Relaxed point defects in TaBe2 (Fd-3m)

Each is one defect in a periodic cell, named by the atoms that it adds and removes. Nearby atoms may have rearranged, and its site needn't be the most stable one. Unless it was free, the lattice is the bulk crystal's, which may come from another functional.

One Ta vacancy (Be64Ta31), relaxed in r2SCAN:
95
Lattice="-6.5086 -6.5086 6.5086 -6.5086 6.5086 6.5086 -6.5086 6.5086 -6.5086" pbc="T T T"
Be -9.786 3.231 -3.223
Be -8.168 4.849 -3.222
Be -6.554 6.463 -3.178
Ta -5.683 4.103 -2.476
Ta -8.914 7.335 -2.476
Be -6.511 1.629 -1.626
Be -8.167 3.231 -1.604
Be -9.786 4.85 -1.604
Be -11.389 6.507 -1.626
Ta -4.075 2.46 -0.833
Ta -7.341 5.676 -0.806
Ta -10.557 8.942 -0.833
Ta -10.743 2.275 -0.647
Be -3.254 0.009 0.009
Be -8.136 1.618 0.009
Be -1.704 1.673 -0.046
Be -6.511 3.254 -0.001
Be -11.399 4.881 0.009
Be -9.764 6.507 -0.001
Be -13.008 9.763 0.009
Be -11.344 11.313 -0.046
Ta -5.695 0.814 0.814
Ta -8.985 4.033 0.801
Ta -12.204 7.322 0.814
Be -6.511 -1.626 1.629
Be -8.136 0.009 1.618
Be -3.254 1.618 1.618
Be -4.879 3.254 1.629
Be -13.008 4.881 1.618
Be -6.51 4.882 1.629
Be -14.644 6.507 1.629
Be -8.135 6.507 1.629
Be -9.764 8.138 1.629
Be -11.399 9.763 1.618
Be -1.704 -0.046 1.673
Be -9.686 1.673 1.673
Be -11.344 3.331 1.673
Be -13.063 11.313 1.673
Ta -10.743 -0.647 2.275
Ta -13.665 2.275 2.275
Ta -4.075 -0.833 2.46
Ta -7.315 2.46 2.46
Ta -10.557 5.702 2.46
Ta -13.85 8.942 2.46
Be -9.786 -3.223 3.231
Be -8.167 -1.604 3.231
Be -16.24 3.231 3.231
Be -14.621 4.85 3.231
Be -6.511 -0.001 3.254
Be -4.879 1.629 3.254
Be -11.344 1.673 3.331
Be -9.731 3.287 3.287
Be -8.112 4.905 3.286
Be -13.019 6.507 3.254
Be -11.389 8.138 3.254
Ta -8.985 0.801 4.033
Ta -12.216 4.033 4.033
Ta -5.683 -2.476 4.103
Ta -5.707 4.103 4.103
Ta -15.493 7.335 4.103
Ta -8.914 7.31 4.103
Be -8.168 -3.222 4.849
Be -9.786 -1.604 4.85
Be -14.621 3.231 4.85
Be -16.239 4.849 4.849
Be -11.399 0.009 4.881
Be -13.008 1.618 4.881
Be -6.51 1.629 4.882
Be -8.112 3.286 4.905
Be -9.731 4.905 4.905
Be -11.388 6.507 4.882
Ta -7.341 -0.806 5.676
Ta -10.557 2.46 5.702
Ta -13.824 5.676 5.676
Ta -7.156 5.861 5.861
Be -6.554 -3.178 6.463
Be -11.389 -1.626 6.507
Be -9.764 -0.001 6.507
Be -14.644 1.629 6.507
Be -8.135 1.629 6.507
Be -13.019 3.254 6.507
Be -11.388 4.882 6.507
Be -16.195 6.463 6.463
Ta -8.914 -2.476 7.335
Ta -12.204 0.814 7.322
Ta -15.493 4.103 7.335
Ta -8.914 4.103 7.31
Be -9.764 1.629 8.138
Be -11.389 3.254 8.138
Ta -10.557 -0.833 8.942
Ta -13.85 2.46 8.942
Be -13.008 0.009 9.763
Be -11.399 1.618 9.763
Be -11.344 -0.046 11.313
Be -13.063 1.673 11.313

One Be vacancy (Be63Ta32, net moment 6.2 μB), relaxed in r2SCAN:
95
Lattice="-6.5086 -6.5086 6.5086 -6.5086 6.5086 6.5086 -6.5086 6.5086 -6.5086" pbc="T T T"
Be -6.509 4.88 -4.88
Be -3.254 3.254 -3.254
Be -8.138 4.879 -3.258
Be -6.524 6.493 -3.255
Ta -5.692 4.073 -2.443
Ta -8.944 7.325 -2.443
Be -6.509 1.632 -1.632
Be -8.133 3.258 -1.632
Be -9.759 4.885 -1.632
Ta -10.568 2.45 -0.792
Ta -4.066 2.435 -0.816
Ta -7.333 5.684 -0.801
Ta -10.582 8.951 -0.816
Be -3.254 0.016 0.016
Be -8.133 1.621 -0.011
Be -1.628 1.628 0
Be -6.502 3.254 -0.007
Be -11.396 4.884 -0.011
Be -4.877 4.877 0
Be -9.763 6.515 -0.007
Be -8.14 8.14 0
Be -13.002 9.763 0.016
Be -11.389 11.389 0
Ta -12.206 0.811 0.811
Ta -5.708 0.824 0.824
Ta -8.948 4.069 0.821
Ta -12.193 7.31 0.824
Be -6.509 -1.632 1.632
Be -8.133 -0.011 1.621
Be -1.628 0 1.628
Be -9.787 1.598 1.598
Be -3.25 1.629 1.629
Be -11.419 3.231 1.598
Be -4.877 3.25 1.624
Be -13.028 4.884 1.621
Be -6.498 4.887 1.625
Be -8.13 6.52 1.625
Be -9.767 8.14 1.624
Be -11.388 9.767 1.629
Ta -10.568 -0.792 2.45
Ta -4.066 -0.816 2.435
Ta -13.81 2.45 2.45
Ta -7.33 2.44 2.44
Ta -10.578 5.687 2.44
Ta -13.834 8.951 2.435
Be -11.419 1.598 3.231
Be -3.254 -3.254 3.254
Be -8.133 -1.632 3.258
Be -6.502 -0.007 3.254
Be -4.877 1.624 3.25
Be -3.254 3.254 3.254
Be -14.649 4.885 3.258
Be -8.107 4.91 3.278
Be -13.024 6.515 3.254
Be -11.393 8.14 3.25
Ta -5.692 -2.443 4.073
Ta -8.948 0.821 4.069
Ta -12.196 4.069 4.069
Ta -5.716 4.059 4.059
Ta -15.46 7.325 4.073
Ta -8.958 7.301 4.059
Be -6.509 -4.88 4.88
Be -8.138 -3.258 4.879
Be -9.759 -1.632 4.885
Be -11.396 -0.011 4.884
Be -4.877 0 4.877
Be -13.028 1.621 4.884
Be -6.498 1.625 4.887
Be -14.649 3.258 4.885
Be -8.107 3.278 4.91
Be -16.276 4.879 4.879
Be -9.739 4.91 4.91
Be -11.393 6.52 4.887
Ta -7.333 -0.801 5.684
Ta -10.578 2.44 5.687
Ta -13.818 5.684 5.684
Ta -7.32 5.698 5.698
Be -6.524 -3.255 6.493
Be -9.763 -0.007 6.515
Be -8.13 1.625 6.52
Be -13.024 3.254 6.515
Be -11.393 4.887 6.52
Be -16.272 6.493 6.493
Ta -8.944 -2.443 7.325
Ta -12.193 0.824 7.31
Ta -15.46 4.073 7.325
Ta -8.958 4.059 7.301
Be -8.14 0 8.14
Be -9.767 1.624 8.14
Be -11.393 3.25 8.14
Ta -10.582 -0.816 8.951
Ta -13.834 2.435 8.951
Be -13.002 0.016 9.763
Be -11.388 1.629 9.767
Be -11.389 0 11.389
